Relaxed structures from a DFT study of C at the Σ13 (510)[001] symmetric tilt grain boundary in fcc Cu

They can include metastable forms and reference structures, such as a clean host or a free molecule. Learned potentials proposed many of the starting structures, and made any amorphous part.

A bicrystal and its third vector (CCu204), relaxed in r2SCAN:
205
Lattice="10.727 0 0 0 9.1162 0.0048 0 0.0128 24.3721" pbc="T T T"
Cu 2.687 0.599 0
Cu 6.261 0.599 0
Cu 9.838 0.599 0.002
Cu 0.902 4.28 0.006
Cu 8.047 4.28 0.006
Cu 9.838 6.121 0.001
Cu 2.689 2.71 1.158
Cu 6.26 2.71 1.158
Cu 9.838 2.711 1.16
Cu 0.9 0.91 1.52
Cu 4.474 0.907 1.521
Cu 8.049 0.91 1.52
Cu 2.688 8.116 1.771
Cu 6.261 8.116 1.771
Cu 9.838 8.117 1.774
Cu 0.9 6.39 1.903
Cu 4.474 6.391 1.906
Cu 8.048 6.39 1.903
Cu 2.688 4.802 2.249
Cu 6.261 4.802 2.249
Cu 9.838 4.803 2.249
Cu 0.902 3.072 2.753
Cu 4.474 3.07 2.755
Cu 8.047 3.072 2.753
Cu 2.688 1.209 3.162
Cu 6.26 1.209 3.162
Cu 9.838 1.208 3.158
Cu 0.902 8.511 3.491
Cu 4.474 8.511 3.497
Cu 8.047 8.51 3.491
Cu 2.689 6.782 3.814
Cu 6.259 6.782 3.814
Cu 9.838 6.782 3.814
Cu 0.901 5.112 4.118
Cu 4.474 5.112 4.12
Cu 8.047 5.112 4.118
Cu 2.69 3.377 4.463
Cu 6.259 3.377 4.463
Cu 9.838 3.377 4.456
Cu 0.9 1.582 4.836
Cu 4.474 1.584 4.843
Cu 8.049 1.582 4.836
Cu 2.69 8.91 5.225
Cu 6.259 8.91 5.225
Cu 9.838 8.914 5.216
Cu 0.903 7.158 5.597
Cu 4.474 7.156 5.61
Cu 8.046 7.158 5.597
Cu 2.691 5.42 5.935
Cu 6.257 5.42 5.935
Cu 9.838 5.418 5.93
Cu 0.901 3.689 6.231
Cu 4.474 3.693 6.243
Cu 8.047 3.689 6.231
Cu 2.688 1.954 6.569
Cu 6.26 1.954 6.569
Cu 9.838 1.953 6.561
Cu 0.902 0.199 6.942
Cu 8.047 0.198 6.942
Cu 4.474 0.199 6.955
Cu 2.69 7.524 7.336
Cu 6.258 7.524 7.336
Cu 9.838 7.533 7.312
Cu 0.904 5.733 7.697
Cu 4.474 5.733 7.734
Cu 8.045 5.733 7.697
Cu 9.838 3.995 8.045
Cu 2.683 4.003 8.056
Cu 6.266 4.003 8.056
Cu 0.897 2.326 8.352
Cu 4.474 2.334 8.362
Cu 8.052 2.326 8.352
Cu 2.684 0.594 8.675
Cu 6.265 0.594 8.675
Cu 9.838 0.594 8.66
Cu 0.898 7.9 9.004
Cu 4.474 7.9 9.03
Cu 8.051 7.9 9.004
Cu 2.661 6.047 9.431
Cu 6.288 6.047 9.431
Cu 9.838 6.058 9.365
Cu 0.871 4.311 9.925
Cu 4.474 4.305 9.931
Cu 8.078 4.311 9.924
Cu 2.659 2.696 10.241
Cu 6.29 2.696 10.241
Cu 9.838 2.689 10.248
Cu 0.891 0.976 10.394
Cu 4.474 1 10.397
Cu 8.058 0.975 10.394
Cu 9.838 8.219 10.642
Cu 2.676 8.205 10.664
Cu 6.273 8.205 10.664
Cu 0.824 6.41 11.023
Cu 4.474 6.431 11.032
Cu 8.124 6.41 11.023
Cu 2.535 4.792 12.033
Cu 6.414 4.792 12.033
Cu 9.838 1.141 12.186
Cu 2.662 1.163 12.179
Cu 6.287 1.163 12.179
Cu 4.474 2.932 12.171
Cu 0.84 2.962 12.181
Cu 8.109 2.962 12.181
Cu 0.891 8.517 12.189
Cu 8.058 8.517 12.189
Cu 4.474 8.57 12.181
Cu 9.838 4.843 12.309
C 4.474 4.887 12.313
Cu 0.909 6.423 13.356
Cu 8.04 6.422 13.356
Cu 4.474 6.508 13.407
Cu 9.838 8.211 13.725
Cu 2.682 8.251 13.727
Cu 6.267 8.251 13.727
Cu 0.887 0.994 13.973
Cu 4.474 1.009 13.97
Cu 8.062 0.994 13.973
Cu 2.662 2.699 14.122
Cu 6.286 2.699 14.122
Cu 9.838 2.721 14.11
Cu 0.892 4.325 14.443
Cu 4.474 4.331 14.379
Cu 8.057 4.325 14.443
Cu 2.674 6.091 14.992
Cu 6.275 6.091 14.992
Cu 9.838 6.056 14.951
Cu 0.897 7.921 15.368
Cu 8.051 7.921 15.368
Cu 4.474 7.95 15.383
Cu 2.681 0.626 15.709
Cu 6.268 0.626 15.708
Cu 9.838 0.611 15.702
Cu 0.895 2.349 16.014
Cu 8.054 2.349 16.014
Cu 4.474 2.365 15.998
Cu 2.685 4.022 16.308
Cu 6.264 4.022 16.308
Cu 9.838 4.018 16.322
Cu 0.892 5.753 16.667
Cu 4.474 5.752 16.653
Cu 8.056 5.753 16.667
Cu 9.838 7.548 17.046
Cu 2.684 7.559 17.055
Cu 6.264 7.559 17.055
Cu 0.896 0.224 17.431
Cu 4.474 0.238 17.435
Cu 8.052 0.224 17.431
Cu 2.686 1.982 17.808
Cu 6.262 1.982 17.808
Cu 9.838 1.979 17.804
Cu 0.9 3.712 18.139
Cu 4.474 3.715 18.13
Cu 8.049 3.712 18.139
Cu 2.686 5.443 18.434
Cu 6.263 5.443 18.434
Cu 9.838 5.439 18.44
Cu 0.897 7.182 18.775
Cu 4.474 7.183 18.767
Cu 8.052 7.182 18.774
Cu 2.685 8.939 19.155
Cu 6.263 8.939 19.155
Cu 9.838 8.938 19.154
Cu 0.896 1.609 19.537
Cu 4.474 1.614 19.539
Cu 8.052 1.609 19.537
Cu 2.688 3.404 19.911
Cu 6.26 3.405 19.911
Cu 9.838 3.4 19.918
Cu 4.474 5.138 20.249
Cu 0.9 5.137 20.254
Cu 8.049 5.136 20.254
Cu 2.688 6.807 20.557
Cu 6.261 6.807 20.557
Cu 9.838 6.807 20.56
Cu 0.899 8.536 20.882
Cu 4.474 8.538 20.877
Cu 8.049 8.536 20.882
Cu 2.685 1.237 21.214
Cu 6.263 1.237 21.214
Cu 9.838 1.233 21.216
Cu 0.901 3.097 21.622
Cu 4.474 3.1 21.622
Cu 8.048 3.097 21.622
Cu 2.687 4.828 22.124
Cu 6.262 4.828 22.124
Cu 9.838 4.828 22.124
Cu 0.9 6.415 22.47
Cu 4.474 6.417 22.465
Cu 8.049 6.415 22.47
Cu 2.687 8.141 22.601
Cu 6.262 8.141 22.601
Cu 9.838 8.142 22.6
Cu 0.898 0.935 22.854
Cu 4.474 0.935 22.851
Cu 8.05 0.936 22.854
Cu 2.686 2.737 23.217
Cu 6.262 2.737 23.217
Cu 9.838 2.737 23.216
Cu 4.474 4.292 24.37
Cu 2.688 6.134 24.372
Cu 6.261 6.134 24.372
Cu 0.898 7.97 24.373
Cu 4.474 7.969 24.371
Cu 8.051 7.97 24.373
